Relaxed structures: amorphous Co80Zr15Al5

A learned potential made each cell by melting and quenching, and DFT then relaxed it at 0 K.

A cell of the glass, with its volume free (Al5Co79Zr15), relaxed in r2SCAN:
99
Lattice="10.7977 0 0 0 10.7977 0 0 0 10.7977" pbc="T T T"
Co 4.715 4.58 0.066
Co 5.284 6.811 0.093
Co 7.726 7.115 0.191
Co 5.772 9.196 0.423
Co 9.824 10.506 0.395
Zr 6.784 2.91 0.509
Co 1.332 9.388 0.453
Co 3.366 10.49 0.544
Co 3.358 7.8 0.608
Co 2.578 5.293 0.749
Co 7.445 0.255 0.896
Co 10.201 7.959 0.877
Co 8.945 4.696 1.039
Co 1.06 0.912 1.061
Co 0.592 3.387 1.061
Co 0.271 5.8 1.379
Al 9.352 2.025 1.459
Co 6.587 5.395 1.456
Co 5.128 0.822 1.584
Co 8.274 8.933 1.615
Co 4.703 3.406 2.116
Co 1.706 7.716 2.119
Co 6.368 7.698 2.24
Co 3.03 1.37 2.416
Co 8.575 6.467 2.42
Co 4.19 8.976 2.392
Co 10.774 9.896 2.447
Co 2.316 3.653 2.6
Zr 4.27 6.073 2.778
Co 2.168 10.04 2.837
Co 6.242 10.052 2.785
Co 8.726 0.041 2.878
Co 6.982 1.684 2.876
Co 0.403 1.425 3.265
Zr 10.258 4.207 3.51
Co 1.723 5.846 3.489
Zr 6.95 4.141 3.637
Zr 10.403 7.732 3.705
Co 4.951 1.849 3.847
Co 8.01 8.892 4.009
Co 8.816 1.936 4.205
Co 4.015 10.529 4.237
Al 7.146 6.78 4.367
Co 2.486 1.905 4.538
Co 5.334 8.421 4.484
Co 4.132 3.815 4.774
Co 1.659 3.994 4.916
Zr 2.72 8.206 4.957
Co 1.376 10.731 5.035
Al 9.752 10.434 5.08
Co 4.946 6.04 5.222
Co 9.155 5.707 5.333
Zr 6.722 10.77 5.27
Co 10.784 2.09 5.519
Co 0.745 6.444 5.546
Co 6.555 2.575 5.636
Co 8.721 3.561 5.936
Co 4.268 1.333 6.032
Co 9.031 7.862 6.107
Co 6.69 8.217 6.418
Co 0.377 8.826 6.387
Co 0.109 4.435 6.531
Co 8.524 1.307 6.606
Co 4.509 9.848 6.63
Zr 2.886 5.391 6.769
Zr 6.888 5.458 6.801
Co 4.846 3.415 7.016
Co 4.549 7.521 7.106
Co 2.249 10.149 7.119
Co 10.728 0.297 7.303
Zr 2.069 2.252 7.269
Co 8.531 9.81 7.338
Co 6.109 1.182 7.6
Co 10.649 6.596 7.707
Co 1.929 7.638 7.741
Al 10.089 2.639 7.858
Co 7.467 3.162 8.051
Co 9.108 4.943 8.063
Co 8.339 7.357 8.336
Co 6.277 9.728 8.259
Co 3.958 0.871 8.536
Co 5.186 5.29 8.641
Co 3.332 3.917 8.87
Co 6.142 7.479 8.93
Zr 10.473 8.942 9.042
Co 5.461 2.859 9.19
Zr 3.747 9.027 9.196
Zr 8.34 0.914 9.278
Co 3.293 6.356 9.346
Al 1.642 0.258 9.399
Zr 0.891 4.608 9.388
Co 7.255 5.176 9.72
Co 0.022 1.875 10.041
Co 9.16 3.505 9.972
Co 9.673 6.236 10.042
Co 7.877 9.223 9.986
Co 5.627 0.492 10.102
Co 1.282 7.172 10.295
Zr 3.151 2.384 10.785

A cell of the glass, with its volume free (Al5Co81Zr15), relaxed in r2SCAN:
101
Lattice="10.8657 0 0 0 10.8657 0 0 0 10.8657" pbc="T T T"
Co 5.421 0.675 0.166
Co 7.685 1.468 0.303
Co 2.628 8.408 0.445
Co 0.473 6.69 0.494
Co 5.351 7.382 0.472
Co 9.288 8.417 0.468
Co 5.737 2.992 0.702
Zr 10.577 0.171 0.942
Co 3.465 3.517 0.974
Co 9.063 5.825 1.041
Co 6.549 5.469 1.39
Co 7.816 10.247 1.485
Zr 10.107 3.348 1.575
Co 1.403 4.647 1.623
Co 1.696 2.007 1.769
Co 0.682 8.846 1.76
Zr 3.689 5.917 1.895
Co 7.496 7.702 1.939
Zr 5.119 9.458 1.883
Co 4.06 1.458 2.01
Co 7.605 3.46 2.017
Co 2.285 10.58 2.114
Co 8.834 1.229 2.446
Co 9.841 7.319 2.645
Co 1.223 6.794 2.761
Co 3.064 8.382 2.848
Co 5.365 3.853 2.913
Zr 6.451 1.249 3.173
Co 3.071 3.393 3.276
Co 8.009 5.377 3.349
Al 9.398 9.631 3.423
Co 10.835 0.799 3.527
Co 10.377 5.132 3.457
Al 5.894 6.908 3.713
Co 7.018 9.269 3.704
Co 0.745 3.012 3.788
Co 3.995 10.659 3.819
Co 2.308 1.294 4.016
Co 9.273 2.942 4.214
Co 1.815 5.01 4.157
Zr 1.448 9.546 4.359
Co 8.377 7.424 4.543
Co 2.946 6.894 4.579
Co 4.535 2.149 4.704
Co 7.026 3.492 4.685
Co 8.6 0.772 4.936
Al 4.304 8.657 5.206
Co 5.796 10.447 5.194
Zr 0.069 6.888 5.336
Zr 4.589 4.751 5.423
Co 8.97 4.962 5.55
Co 6.92 5.751 5.739
Co 2.417 3.059 5.786
Co 10.249 9.524 5.833
Co 0.221 4.087 5.9
Zr 0.229 1.356 6.09
Al 7.873 9.538 6.098
Zr 3.347 0.351 6.412
Co 2.102 5.605 6.408
Co 6.276 7.784 6.373
Co 2.104 8.228 6.444
Zr 6.425 1.481 6.624
Co 8.774 2.875 6.59
Co 8.914 7.261 6.907
Co 3.996 7.057 7.169
Co 4.226 2.842 7.355
Co 9.079 0.235 7.478
Co 6.718 4.005 7.455
Co 5.472 9.687 7.527
Co 9.941 5.228 7.727
Co 1.217 9.953 7.674
Co 1.491 3.979 8.09
Co 3.548 4.976 8.089
Co 7.302 6.15 8.096
Co 10.018 8.983 8.134
Co 1.941 1.665 8.174
Co 10.386 2.854 8.272
Co 3.256 9.02 8.378
Co 7.742 8.675 8.49
Zr 1.216 6.87 8.569
Co 4.465 0.666 8.706
Co 8.129 1.861 8.707
Co 5.628 7.638 8.802
Co 0.07 0.528 9.017
Co 6.723 0.007 9.08
Co 5.989 2.395 9.295
Co 9.561 6.884 9.448
Al 3.546 2.792 9.622
Co 3.583 6.999 9.785
Zr 8.226 4.216 9.887
Zr 5.309 5.068 9.878
Co 8.919 10.408 9.886
Co 10.846 4.705 10.101
Co 0.453 8.988 10.137
Co 4.731 9.434 10.051
Co 9.754 2.088 10.336
Co 2.368 4.981 10.266
Zr 2.577 0.139 10.437
Co 1.184 2.649 10.394
Co 7.45 6.858 10.399
Co 6.953 9.111 10.645

A cell of the glass, with its volume free (Al5Co79Zr15), relaxed in r2SCAN:
99
Lattice="10.8005 0 0 0 10.8005 0 0 0 10.8005" pbc="T T T"
Al 0.965 1.933 0.005
Zr 1.597 7.596 0.314
Co 8.243 0.466 0.52
Co 3.008 3.165 0.645
Co 1.565 10.286 0.565
Co 6.82 2.364 0.785
Co 10.132 8.728 0.849
Co 5.092 4.024 1.047
Zr 5.792 8.321 0.978
Co 9.705 2.702 1.093
Co 8.48 7.081 1.344
Co 4.622 1.675 1.414
Co 10.423 0.244 1.575
Co 2.683 5.473 1.567
Co 3.769 10.236 1.736
Zr 10.617 5.471 1.917
Zr 7.59 4.629 2.014
Co 6.279 10.689 1.982
Co 5.289 6.069 2.058
Co 3.46 7.76 2.114
Co 2.299 1.174 2.152
Co 1.232 3.281 2.232
Co 8.348 9.574 2.175
Co 1.322 9.24 2.646
Zr 8.13 1.381 3.126
Co 6.041 2.936 3.121
Co 10.095 7.831 3.11
Co 1.706 6.848 3.324
Co 0.118 1.404 3.407
Zr 3.748 4.238 3.462
Co 9.929 3.535 3.605
Co 4.808 9.286 3.576
Zr 7.292 7.689 3.697
Co 9.781 10.105 3.946
Co 8.934 5.722 4.034
Zr 4.653 1.16 4.096
Co 4.646 6.943 4.104
Co 6.341 5.244 4.225
Co 2.398 10.595 4.197
Co 2.03 2.193 4.357
Co 1.143 4.368 4.422
Co 6.773 10.101 4.399
Co 2.925 8.366 4.7
Co 7.806 3.601 4.779
Co 0.635 8.727 4.932
Co 0.114 6.4 5.02
Co 9.42 1.969 5.314
Co 2.687 6.013 5.302
Co 5.516 3.338 5.546
Co 9.162 7.965 5.54
Al 0.498 0.4 5.665
Co 6.904 1.368 5.703
Co 4.414 10.067 5.787
Co 4.977 5.562 5.977
Co 3.218 3.57 6.056
Co 9.704 4.43 6.056
Co 7.775 5.99 6.12
Al 8.561 10.384 6.072
Co 6.356 8.078 6.151
Co 2.805 1.161 6.351
Co 0.786 2.766 6.359
Co 4.114 7.811 6.675
Co 2.207 9.653 6.717
Co 1.204 4.955 6.801
Co 1.539 7.434 6.801
Co 10.572 9.469 7.158
Co 6.253 10.194 7.165
Al 4.963 1.567 7.396
Co 10.199 6.458 7.381
Co 9.75 1.472 7.493
Zr 7.458 3.203 7.491
Co 3.326 5.747 7.629
Co 4.95 4.028 7.92
Al 6.041 6.23 8.029
Co 1.23 1.022 8.061
Zr 8.208 8.212 8.104
Co 3.995 10.135 8.179
Co 7.901 0.421 8.368
Co 8.382 5.455 8.379
Zr 2.624 3.198 8.681
Co 2.957 7.882 8.702
Zr 10.367 3.745 8.752
Co 1.353 5.933 8.923
Co 0.332 8.092 8.891
Co 5.55 8.464 8.983
Co 1.811 9.909 9.099
Zr 10.106 10.603 9.637
Co 8.364 2.306 9.818
Co 4.982 2.674 9.849
Co 6.58 4.37 9.911
Zr 5.836 0.2 10.004
Co 9.829 6.662 10.11
Co 3.198 0.898 10.25
Zr 4.135 5.88 10.224
Co 7.177 6.611 10.23
Co 3.674 9.179 10.491
Co 8.835 4.611 10.646
Co 7.962 9.053 10.56
Co 1.177 4.541 10.726

A cell of the glass, with its volume free (Al5Co81Zr15), relaxed in r2SCAN:
101
Lattice="10.8589 0 0 0 10.8589 0 0 0 10.8589" pbc="T T T"
Co 6.699 4.437 0.117
Co 1.315 9.236 0.06
Zr 9.66 9.835 0.138
Co 1.003 0.747 0.296
Co 3.374 2.04 0.436
Co 1.768 6.924 0.424
Co 10.676 3.322 0.454
Zr 8.016 6.979 0.515
Zr 4.743 6.457 0.701
Co 7.078 9.371 0.913
Zr 2.3 4.241 1.077
Co 3.017 10.687 1.149
Co 10.659 5.606 1.162
Al 5.451 0.661 1.539
Co 4.947 3.47 1.519
Co 8.659 4.306 1.537
Co 4.885 9.027 1.541
Co 9.669 1.606 1.579
Co 10.648 7.839 1.707
Co 7.133 2.526 1.904
Co 2.688 8.391 1.989
Co 7.97 0.24 2.349
Al 1.353 1.855 2.375
Co 6.591 5.103 2.36
Co 6.49 7.428 2.615
Co 8.673 8.74 2.555
Zr 0.761 9.958 2.826
Co 3.7 1.896 2.93
Co 4.255 5.427 3.014
Co 8.984 6.342 3.041
Zr 1.405 6.553 3.349
Zr 10.435 3.866 3.385
Co 6.299 9.635 3.36
Al 3.79 10.324 3.513
Co 10.315 1.11 3.834
Co 2.4 3.677 3.801
Co 5.934 1.01 3.89
Al 4.386 7.714 3.9
Co 8.104 1.932 4.063
Co 7.898 4.231 4.064
Co 10.257 8.157 4.336
Co 8.935 10.183 4.318
Zr 5.206 3.507 4.36
Co 2.164 0.919 4.644
Co 6.317 6.091 4.616
Co 7.625 8.135 4.618
Co 2.272 8.81 4.79
Co 3.206 5.692 5.116
Co 0.514 2.357 5.439
Co 0.905 4.962 5.403
Co 6.975 10.556 5.532
Co 4.894 9.55 5.626
Co 4.364 1.076 5.663
Zr 9.182 6.218 5.777
Co 0.941 7.277 6.036
Co 8.881 0.932 6.121
Co 2.836 3.362 6.059
Co 9.32 3.353 6.054
Zr 0.3 10.219 6.076
Co 6.704 2.212 6.152
Co 7.136 4.477 6.253
Co 3.598 7.608 6.41
Co 8.605 9.161 6.643
Co 2.945 10.235 6.677
Zr 6.379 7.752 6.967
Co 2.071 1.486 7.179
Zr 4.768 4.953 7.16
Al 0.806 3.792 7.398
Co 2.254 5.686 7.428
Co 10.637 1.624 7.604
Co 4.585 2.336 7.593
Co 10.647 6.064 7.92
Zr 6.358 0.234 8.03
Co 8.309 2.162 8.083
Co 8.29 4.728 8.105
Co 10.228 8.565 8.229
Co 4.451 9.245 8.187
Co 9.171 10.763 8.293
Zr 1.907 8.169 8.465
Co 6.425 3.342 8.591
Co 8.482 7.024 8.568
Co 2.875 3.537 8.661
Co 4.396 6.967 8.65
Co 0.691 10.617 8.841
Co 10.011 3.485 8.949
Co 6.474 5.838 9.169
Co 7.823 9.192 9.232
Zr 3.249 0.448 9.313
Co 1.183 2.352 9.521
Co 0.83 5.024 9.741
Co 2.968 5.712 9.732
Co 9.899 1.349 9.928
Co 5.984 8.076 9.862
Co 4.589 4.045 10.012
Co 9.26 5.195 10.183
Co 10.566 7.251 10.15
Co 5.373 10.25 10.334
Co 5.697 2.021 10.368
Co 8.244 2.877 10.469
Co 3.575 8.622 10.46
Co 7.596 0.643 10.659
